Relaxed surfaces of W2S7SeSi2 (Pc)

Miller indices refer to the conventional cell with roughly a = 5.5 Å, b = 15.8 Å, c = 6.3 Å, beta = 90.0°. A slab's termination, or an adsorbate's site, needn't be the most stable one. Unless it was free, the lattice is the bulk crystal's, which may come from another functional.

A (010) slab (14 S, 2 Se, 4 Si and 4 W atoms), relaxed in r2SCAN+rVV10 with the first 6 atoms held:
24
Lattice="5.4942 0 0 0.0143 6.2581 0 0 0 27.473" pbc="T T F"
S 5.214 3.784 11.6
S 2.461 6.182 11.612
Si 1.089 4.98 12.7
Si 3.837 4.976 12.69
S 2.467 3.79 13.79
S 5.204 6.153 13.803
S 2.457 0.705 7.155
S 5.205 3.029 7.173
Si 1.084 1.858 8.301
Si 3.831 1.858 8.3
S 5.204 0.667 9.413
S 2.458 3.032 9.43
Se 3.742 2.092 16.885
S 0.997 0.518 17.066
S 0.993 3.672 17.062
S 3.754 5.224 17.096
W 2.81 0.53 18.637
W 0.088 2.095 18.623
W 2.815 3.659 18.631
W 0.095 5.225 18.646
S 0.992 0.543 20.206
S 3.748 2.096 20.173
S 0.999 3.647 20.204
Se 3.748 5.221 20.38

A (010) slab (14 S, 2 Se, 4 Si and 4 W atoms), relaxed in r2SCAN+rVV10:
24
Lattice="5.4942 0 0 0.0143 6.2581 0 0 0 28.2844" pbc="T T F"
S 5.218 3.783 7.008
S 2.468 6.112 7.031
Si 1.095 4.937 8.158
Si 3.843 4.935 8.154
S 2.47 3.762 9.283
S 5.213 6.087 9.308
Se 3.738 2.1 12.394
S 0.992 0.53 12.575
S 0.99 3.681 12.569
S 3.749 5.235 12.604
W 2.805 0.54 14.147
W 0.083 2.106 14.132
W 2.812 3.669 14.137
W 0.09 5.235 14.152
S 0.983 0.552 15.715
S 3.742 2.106 15.68
S 0.999 3.659 15.709
Se 3.745 5.229 15.891
S 2.463 0.633 19.001
S 5.206 2.958 18.976
Si 1.088 1.808 20.126
Si 3.835 1.806 20.131
S 5.211 0.654 21.277
S 2.461 2.983 21.253

A (010) slab (28 S, 4 Se, 8 Si and 8 W atoms), relaxed in r2SCAN+rVV10 with the first 26 atoms held:
48
Lattice="5.4942 0 0 0.0143 6.2581 0 0 0 43.0442" pbc="T T F"
S 2.467 3.79 13.79
S 5.204 6.153 13.803
Se 3.744 2.056 16.642
S 1.002 0.49 16.823
S 0.992 3.639 16.815
S 3.754 5.195 16.85
W 2.81 0.498 18.38
W 0.089 2.064 18.363
W 2.817 3.627 18.364
W 0.096 5.193 18.382
S 0.984 0.51 19.93
S 3.747 2.066 19.894
S 1.01 3.619 19.921
Se 3.752 5.185 20.103
S 5.197 3.024 22.941
S 2.459 0.661 22.955
Si 1.082 1.851 24.044
Si 3.83 1.847 24.055
S 5.207 0.655 25.145
S 2.454 3.053 25.133
S 5.214 3.784 27.171
S 2.461 6.182 27.183
Si 1.089 4.98 28.271
Si 3.837 4.976 28.261
S 2.467 3.79 29.361
S 5.204 6.153 29.375
S 2.456 0.678 7.138
S 5.203 3.003 7.119
Si 1.082 1.85 8.265
Si 3.829 1.849 8.265
S 5.203 0.676 9.395
S 2.456 3.041 9.377
S 5.215 3.791 11.559
S 2.461 6.175 11.569
Si 1.09 4.98 12.679
Si 3.837 4.976 12.669
Se 3.741 2.118 32.453
S 0.996 0.546 32.634
S 0.992 3.699 32.63
S 3.752 5.251 32.664
W 2.809 0.558 34.205
W 0.087 2.123 34.191
W 2.814 3.686 34.199
W 0.094 5.252 34.213
S 3.746 2.123 35.74
S 0.99 0.57 35.774
S 0.998 3.674 35.771
Se 3.746 5.248 35.948
